Relaxed surfaces of Si2BeZr2As2 (P-4m2)

Miller indices refer to the conventional cell with roughly a = 3.6 Å, c = 9.2 Å. A slab's termination, or an adsorbate's site, needn't be the most stable one. Unless it was free, the lattice is the bulk crystal's, which may come from another functional.

A (001) slab (8 As, 4 Be, 8 Si and 8 Zr atoms), relaxed in PBEsol:
28
Lattice="5.0785 0 0 0 5.0785 0 0 0 32.9946" pbc="T T F"
Be 0 0 7.771
As 1.271 1.271 8.754
As 3.808 3.808 8.754
Zr 3.802 1.277 9.861
Zr 1.277 3.802 9.861
Si 0 0 11.998
Si 2.539 0 11.995
Si 0 2.539 11.995
Si 2.539 2.539 11.999
Zr 1.267 1.267 14.147
Zr 3.812 3.812 14.147
As 3.807 1.271 15.164
As 1.271 3.807 15.164
Be 0 0 16.497
Be 2.539 2.539 16.497
As 1.268 1.268 17.831
As 3.811 3.811 17.831
Zr 3.806 1.272 18.847
Zr 1.272 3.806 18.847
Si 0 0 20.996
Si 2.539 0 21
Si 0 2.539 21
Si 2.539 2.539 20.996
Zr 1.262 1.262 23.134
Zr 3.816 3.816 23.134
As 3.81 1.269 24.241
As 1.269 3.81 24.241
Be 2.539 2.539 25.224

A (001) slab (8 As, 4 Be, 8 Si and 8 Zr atoms), relaxed in PBEsol with the first 14 atoms held:
28
Lattice="3.591 0 0 0 7.1821 0 0 0 31.6635" pbc="T T F"
Si 0 0 11.999
Si 1.796 1.796 11.999
Si 0 3.591 11.999
Si 1.796 5.387 11.999
Zr 1.796 0 14.14
Zr 1.796 3.591 14.14
As 0 1.796 15.166
As 0 5.387 15.166
Be 0 0 16.497
Be 0 3.591 16.497
As 1.796 0 17.828
As 1.796 3.591 17.828
Zr 0 1.796 18.855
Zr 0 5.387 18.855
Be 0 4.261 7.613
Be 0 6.513 7.613
As 1.796 0.024 8.653
As 1.796 3.567 8.653
Zr 0 1.796 9.825
Zr 0 5.387 9.92
Si 0 0 20.997
Si 1.796 1.796 21.005
Si 0 3.591 20.997
Si 1.796 5.387 21.003
Zr 1.796 3.592 23.166
Zr 1.796 7.181 23.166
As 0 1.796 24.038
As 0 5.387 24.042

A (111) slab (20 As, 10 Be, 20 Si and 20 Zr atoms), relaxed in PBEsol:
70
Lattice="5.0785 0 0 0 18.6975 0 0 0 27.2189" pbc="T T F"
As 3.807 2.47 8.054
Zr 1.258 1.501 8.229
As 1.201 12.083 8.322
Zr 3.724 11.276 8.443
Si 0.019 17.816 8.702
Si 2.552 17.83 8.71
As 1.277 5.526 8.818
Si 2.512 8.828 8.797
Si 5.056 8.848 8.817
As 3.856 14.613 8.943
Zr 3.817 6.422 9.398
Zr 1.325 15.43 9.431
Be 0.026 3.712 9.559
Be 2.516 3.711 9.557
Be 0.008 13.031 9.966
Zr 3.827 0.934 10.44
As 1.315 1.998 10.745
Zr 1.255 10.523 10.681
As 3.803 11.462 11.012
Si 0.031 17.242 11.12
Si 2.555 17.248 11.132
Si 2.553 8.083 11.184
Si 5.063 8.078 11.192
As 3.78 4.579 11.349
As 1.29 13.861 11.593
Zr 1.27 5.644 11.672
Zr 3.835 14.848 11.813
Be 5.048 2.953 12.269
Be 2.508 12.304 12.595
Zr 1.273 0.31 12.927
As 3.818 1.29 13.128
Zr 3.818 9.709 13.108
As 1.269 10.65 13.407
Si 0.002 7.28 13.609
Si 2.546 7.28 13.609
Si 0.01 16.628 13.609
Si 2.557 16.628 13.609
As 1.269 3.909 13.812
Zr 3.818 4.85 14.111
As 3.818 13.269 14.091
Zr 1.273 14.25 14.292
Be 2.508 2.255 14.624
Be 5.048 11.607 14.95
Zr 3.835 18.409 15.406
Zr 1.27 8.916 15.547
As 1.29 0.699 15.626
As 3.78 9.98 15.87
Si 2.553 6.477 16.034
Si 5.063 6.481 16.027
Si 0.031 16.014 16.099
Si 2.555 16.009 16.087
As 3.803 3.097 16.207
Zr 1.255 4.036 16.538
As 1.315 12.561 16.474
Zr 3.827 13.625 16.779
Be 0.008 1.528 17.253
Be 0.026 10.847 17.66
Be 2.516 10.848 17.662
Zr 3.817 8.138 17.821
Zr 1.325 17.827 17.787
As 3.856 18.644 18.276
Si 2.512 5.732 18.422
Si 5.056 5.712 18.402
As 1.277 9.033 18.401
Si 0.019 15.44 18.517
Si 2.552 15.426 18.509
Zr 3.724 3.283 18.776
As 1.201 2.477 18.897
Zr 1.258 13.058 18.99
As 3.807 12.089 19.165

A (102) slab (8 As, 4 Be, 8 Si and 8 Zr atoms), relaxed in PBEsol with the first 14 atoms held:
28
Lattice="3.591 0 0 0 11.5123 0 0 0 24.8228" pbc="T T F"
Be 0 3.516 10.307
Si 0 9.272 10.307
Zr 0 6.478 10.374
As 0 1.355 10.879
As 1.796 4.556 11.137
Zr 1.796 10.945 11.642
Si 1.796 8.152 11.71
Be 0 1.276 13.113
Si 0 7.032 13.113
Zr 0 4.238 13.181
As 0 10.627 13.686
As 1.796 2.316 13.943
Zr 1.796 8.705 14.449
Si 1.796 5.912 14.516
Si 0 11.417 7.526
Be 0 5.635 7.692
Zr 0 8.777 7.683
As 0 3.549 8.024
As 1.796 6.802 8.124
Zr 1.796 1.701 8.856
Si 1.796 10.439 8.904
Si 0 4.703 15.941
Zr 0 1.9 15.978
Be 0 10.549 16.008
As 0 8.337 16.583
As 1.796 0.022 16.824
Zr 1.796 6.457 17.089
Si 1.796 3.759 17.32

A (112) slab (10 As, 5 Be, 10 Si and 10 Zr atoms), relaxed in PBEsol:
35
Lattice="5.0785 0 0 0 10.3316 0 0 0 24.7479" pbc="T T F"
As 1.333 4.627 7.432
As 1.214 0.719 8.003
Si 2.542 7.826 8.023
Si 0 7.851 8.035
Be 2.204 2.715 8.06
Zr 3.846 5.358 8.085
Zr 3.756 10.258 8.118
As 3.807 3.118 9.552
Be 0.153 1.443 9.939
Zr 1.279 4.137 10.206
Si 0.012 6.635 10.198
Si 2.583 6.63 10.195
Zr 1.299 9.133 10.184
As 3.853 10.027 10.685
As 1.288 1.924 11.807
Zr 3.84 2.819 12.345
Be 2.523 0.173 12.374
Si 0.01 5.339 12.374
Si 2.568 5.339 12.374
Zr 3.84 7.859 12.403
As 1.288 8.754 12.941
As 3.853 0.651 14.063
Si 0.012 4.043 14.55
Zr 1.279 6.541 14.542
Zr 1.299 1.545 14.564
Si 2.583 4.047 14.553
Be 0.153 9.235 14.809
As 3.807 7.56 15.196
Zr 3.756 0.42 16.63
Si 0 2.827 16.713
Si 2.542 2.852 16.725
Zr 3.846 5.32 16.663
Be 2.204 7.963 16.688
As 1.214 9.959 16.745
As 1.333 6.051 17.316
